Relaxed structures: R-3 CaPdF6(01-12) on P-43m Cu3VSe4(110)

3 cells of CaPdF6(01-12) on 2 of Cu3VSe4(110), with [01-1-1] along [001]; the film is strained by +3.4% and −2.8% in the plane and +0.4% along its normal. The learned potential PET-MAD placed the film on the substrate, for up to three pairs of terminations. DFT then relaxed up to 6 Å on each side of the interface, with the rest of the substrate held and the rest of the film rigid, and the same atoms of each slab alone.

The interface (15 Ca, 36 Cu, 90 F, 15 Pd, 48 Se and 12 V atoms), relaxed in r2SCAN+rVV10:
216
Lattice="5.5464 0 0 0 15.6877 0 0 0 57.6" pbc="T T F"
Se 4.11 0.018 7.206
Se 4.11 7.862 7.206
Cu 3.091 2.006 7.667
Cu 3.091 9.85 7.667
Cu 5.542 0.001 9.114
Se 1.463 5.954 9.064
V 2.76 7.822 9.141
Cu 5.542 7.845 9.114
Se 1.463 13.798 9.064
V 2.76 15.666 9.141
Se 1.378 1.976 9.19
Se 1.378 9.82 9.19
Se 4.127 7.818 11.049
Se 4.127 15.662 11.049
Cu 2.793 1.952 11.11
Se 4.128 3.928 11.144
Cu 2.732 5.874 11.078
Cu 2.793 9.796 11.11
Se 4.128 11.772 11.144
Cu 2.732 13.717 11.078
Se 1.415 2.002 13.06
Cu 0 3.922 13.06
V 2.773 3.922 13.06
Se 1.415 5.842 13.06
Se 1.415 9.845 13.06
Cu 0 11.766 13.06
V 2.773 11.766 13.06
Se 1.415 13.686 13.06
Cu 2.773 1.961 15.021
Se 4.131 3.922 14.981
Cu 2.773 5.883 15.021
Cu 2.773 9.805 15.021
Se 4.131 11.766 14.981
Cu 2.773 13.727 15.021
Se 4.131 0 15.062
Se 4.131 7.844 15.062
Cu 0 0 16.982
V 2.773 0 16.982
Se 1.415 1.92 16.982
Se 1.415 5.923 16.982
Cu 0 7.844 16.982
V 2.773 7.844 16.982
Se 1.415 9.764 16.982
Se 1.415 13.767 16.982
Se 4.131 0 18.903
Cu 2.773 1.961 18.943
Cu 2.773 5.883 18.943
Se 4.131 7.844 18.903
Cu 2.773 9.805 18.943
Cu 2.773 13.727 18.943
Se 4.131 3.922 18.984
Se 4.131 11.766 18.984
Se 1.415 2.002 20.904
Cu 0 3.922 20.904
V 2.773 3.922 20.904
Se 1.415 5.842 20.904
Se 1.415 9.845 20.904
Cu 0 11.766 20.904
V 2.773 11.766 20.904
Se 1.415 13.686 20.904
Se 4.131 3.922 22.825
Se 4.131 11.766 22.825
Se 4.131 0 22.906
Cu 2.773 1.961 22.865
Cu 2.773 5.883 22.865
Se 4.131 7.844 22.906
Cu 2.773 9.805 22.865
Cu 2.773 13.727 22.865
Cu 0 0 24.826
V 2.773 0 24.826
Se 1.415 1.92 24.826
Se 1.415 5.923 24.826
Cu 0 7.844 24.826
V 2.773 7.844 24.826
Se 1.415 9.764 24.826
Se 1.415 13.767 24.826
Cu 2.825 1.97 26.718
Se 4.231 3.905 26.736
Se 4.117 7.864 26.742
Se 4.136 15.678 26.732
Cu 2.834 5.849 26.769
Cu 2.718 9.821 26.834
Se 4.113 11.779 26.817
Cu 2.753 13.74 26.802
Se 1.539 1.953 28.689
Cu 0.103 3.846 28.68
V 2.885 3.797 28.673
Se 1.562 5.741 28.79
Se 1.457 9.929 28.837
V 2.769 11.817 28.763
Cu 5.531 11.807 28.759
Se 1.398 13.75 28.781
Se 4.212 3.549 30.532
Se 4.1 11.817 30.625
Cu 2.699 5.267 30.846
Cu 2.515 13.551 30.831
F 0.997 1.069 31.364
F 1.397 6.443 31.666
F 1.278 12.246 31.915
F 2.837 14.859 32.262
F 3.091 5.099 32.963
F 0.333 9.859 32.996
F 0.235 14.839 33.024
Pd 1.556 0.557 33.094
F 2.908 1.951 33.109
F 0.527 4.414 33.223
F 2.957 10.513 33.177
Pd 1.428 6.056 33.6
Pd 1.31 11.385 33.643
F 5.265 6.966 33.934
F 2.322 7.71 33.94
F 0.274 1.755 33.984
Ca 4.291 3.367 34.102
Ca 4.185 8.851 34.118
F 5.196 12.241 34.077
Ca 4.017 14.155 34.173
F 2.239 12.889 34.362
F 2.265 0.04 34.877
F 1.544 10.652 35.429
F 1.701 5.577 35.484
F 4.531 4.938 35.673
F 4.761 15.513 35.743
F 4.483 10.276 35.76
F 3.855 2.546 36.41
F 3.899 7.839 36.518
F 3.94 13.068 36.533
F 0.934 3.199 36.66
F 0.94 8.494 36.716
F 1.026 13.793 36.762
Ca 2.123 1.407 37.321
Pd 4.875 4.056 37.344
Ca 2.128 11.88 37.304
Ca 2.117 6.66 37.385
Pd 4.878 9.313 37.372
Pd 4.915 14.544 37.381
F 0.239 0.412 38.02
F 3.241 4.805 37.988
F 0.239 5.641 38.02
F 3.241 10.035 37.988
F 0.239 10.871 38.02
F 3.241 15.264 37.988
F 5.214 3.233 39.061
F 5.214 8.462 39.061
F 5.214 13.691 39.061
F 2.399 2.307 39.461
F 2.399 7.536 39.461
F 2.399 12.765 39.461
F 4.374 0.73 40.532
F 1.831 5.125 40.505
F 4.374 5.96 40.532
F 1.831 10.355 40.505
F 4.374 11.189 40.532
F 1.831 15.584 40.505
Pd 2.718 1.462 41.15
Ca 5.491 4.073 41.149
Pd 2.718 6.691 41.15
Ca 5.491 9.302 41.149
Pd 2.718 11.921 41.15
Ca 5.491 14.532 41.149
F 1.06 2.191 41.766
F 3.605 3.027 41.799
F 1.06 7.42 41.766
F 3.605 8.256 41.799
F 1.06 12.649 41.766
F 3.605 13.485 41.799
F 3.034 0.618 42.839
F 3.034 5.847 42.839
F 3.034 11.076 42.839
F 0.218 4.921 43.239
F 0.218 10.151 43.239
F 0.218 15.38 43.239
F 5.197 2.511 44.283
F 2.193 3.345 44.31
F 5.197 7.74 44.283
F 2.193 8.574 44.31
F 5.197 12.969 44.283
F 2.193 13.803 44.31
Ca 3.31 1.459 44.927
Pd 0.537 4.077 44.928
Ca 3.31 6.688 44.927
Pd 0.537 9.306 44.928
Ca 3.31 11.917 44.927
Pd 0.537 14.535 44.928
F 4.422 4.799 45.547
F 4.422 10.028 45.547
F 4.422 15.257 45.547
F 1.439 0.4 45.582
F 1.439 5.63 45.582
F 1.439 10.859 45.582
F 0.849 3.192 46.599
F 0.849 8.421 46.599
F 0.849 13.65 46.599
F 3.597 2.24 47.048
F 3.597 7.469 47.048
F 3.597 12.698 47.048
F 0.058 0.642 48.108
F 3.018 5.045 48.132
F 0.058 5.871 48.108
F 3.018 10.274 48.132
F 0.058 11.1 48.108
F 3.018 15.503 48.132
Ca 1.143 3.95 48.643
Ca 1.143 9.179 48.643
Ca 1.143 14.409 48.643
Pd 3.95 1.365 48.752
Pd 3.95 6.595 48.752
Pd 3.95 11.824 48.752
F 2.291 2.114 49.384
F 4.872 2.921 49.384
F 2.291 7.343 49.384
F 4.872 8.15 49.384
F 2.291 12.572 49.384
F 4.872 13.38 49.384
F 4.293 0.478 50.373
F 4.293 5.707 50.373
F 4.293 10.936 50.373

The strained slab of R-3 CaPdF6(01-12) alone (15 Ca, 90 F and 15 Pd atoms), relaxed in r2SCAN+rVV10:
120
Lattice="5.5464 0 0 0 15.6877 0 0 0 32" pbc="T T F"
F 0.938 2.517 6.771
F 0.734 8.006 7.095
F 2.285 13.388 7.222
F 3.013 6.18 7.456
F 0.729 10.909 7.473
F 0.252 0.143 7.846
F 2.87 0.81 7.76
F 0.44 5.453 7.977
F 3.358 11.187 8.205
Pd 1.272 1.663 8.404
Pd 1.55 6.939 8.451
Ca 4.79 9.465 8.479
Ca 3.994 14.677 8.493
Ca 4.078 4.429 8.575
Pd 1.728 12.138 8.562
F 2.693 8.426 8.864
F 0.092 13.088 8.862
F 5.221 2.514 9.038
F 2.301 3.182 8.96
F 0.093 7.611 9.487
F 2.681 13.293 9.735
F 2.286 5.943 9.941
F 1.673 0.79 10.109
F 1.355 10.994 10.064
F 4.676 4.984 10.618
F 4.471 10.127 10.601
F 4.529 15.345 10.584
F 3.994 2.526 11.617
F 1.031 3.367 11.675
F 3.997 7.723 11.664
F 1.04 8.598 11.716
F 1.019 13.812 11.688
F 4.082 12.881 11.751
Ca 2.118 1.426 12.228
Ca 2.119 6.663 12.235
Ca 2.114 11.889 12.175
Pd 4.906 4.069 12.276
Pd 4.889 9.297 12.278
Pd 4.897 14.517 12.28
F 0.238 0.4 12.908
F 3.24 4.793 12.876
F 0.238 5.629 12.908
F 3.24 10.022 12.876
F 0.238 10.858 12.908
F 3.24 15.251 12.876
F 5.213 3.22 13.949
F 5.213 8.449 13.949
F 5.213 13.679 13.949
F 2.398 2.294 14.348
F 2.398 7.524 14.348
F 2.398 12.753 14.348
F 4.373 0.718 15.42
F 1.83 5.113 15.393
F 4.373 5.947 15.42
F 1.83 10.342 15.393
F 4.373 11.176 15.42
F 1.83 15.571 15.393
Pd 2.717 1.45 16.038
Ca 5.49 4.061 16.037
Pd 2.717 6.679 16.038
Ca 5.49 9.29 16.037
Pd 2.717 11.908 16.038
Ca 5.49 14.519 16.037
F 1.059 2.178 16.654
F 3.604 3.014 16.687
F 1.059 7.407 16.654
F 3.604 8.244 16.687
F 1.059 12.637 16.654
F 3.604 13.473 16.687
F 3.033 0.606 17.727
F 3.033 5.835 17.727
F 3.033 11.064 17.727
F 0.217 4.909 18.127
F 0.217 10.138 18.127
F 0.217 15.367 18.127
F 5.196 2.498 19.171
F 2.192 3.332 19.198
F 5.196 7.728 19.171
F 2.192 8.562 19.198
F 5.196 12.957 19.171
F 2.192 13.791 19.198
Ca 3.309 1.446 19.815
Pd 0.536 4.064 19.816
Ca 3.309 6.675 19.815
Pd 0.536 9.293 19.816
Ca 3.309 11.905 19.815
Pd 0.536 14.523 19.816
F 4.421 4.786 20.434
F 4.421 10.015 20.434
F 4.421 15.245 20.434
F 1.438 0.388 20.47
F 1.438 5.617 20.47
F 1.438 10.846 20.47
F 0.848 3.179 21.487
F 0.848 8.409 21.487
F 0.848 13.638 21.487
F 3.596 2.227 21.936
F 3.596 7.456 21.936
F 3.596 12.686 21.936
F 0.058 0.629 22.997
F 3.017 5.032 23.02
F 0.058 5.859 22.997
F 3.017 10.262 23.02
F 0.058 11.088 22.997
F 3.017 15.491 23.02
Ca 1.143 3.938 23.531
Ca 1.143 9.167 23.531
Ca 1.143 14.396 23.531
Pd 3.949 1.353 23.64
Pd 3.949 6.582 23.64
Pd 3.949 11.811 23.64
F 2.29 2.101 24.272
F 4.871 2.909 24.272
F 2.29 7.33 24.272
F 4.871 8.138 24.272
F 2.29 12.559 24.272
F 4.871 13.367 24.272
F 4.292 0.465 25.261
F 4.292 5.695 25.261
F 4.292 10.924 25.261
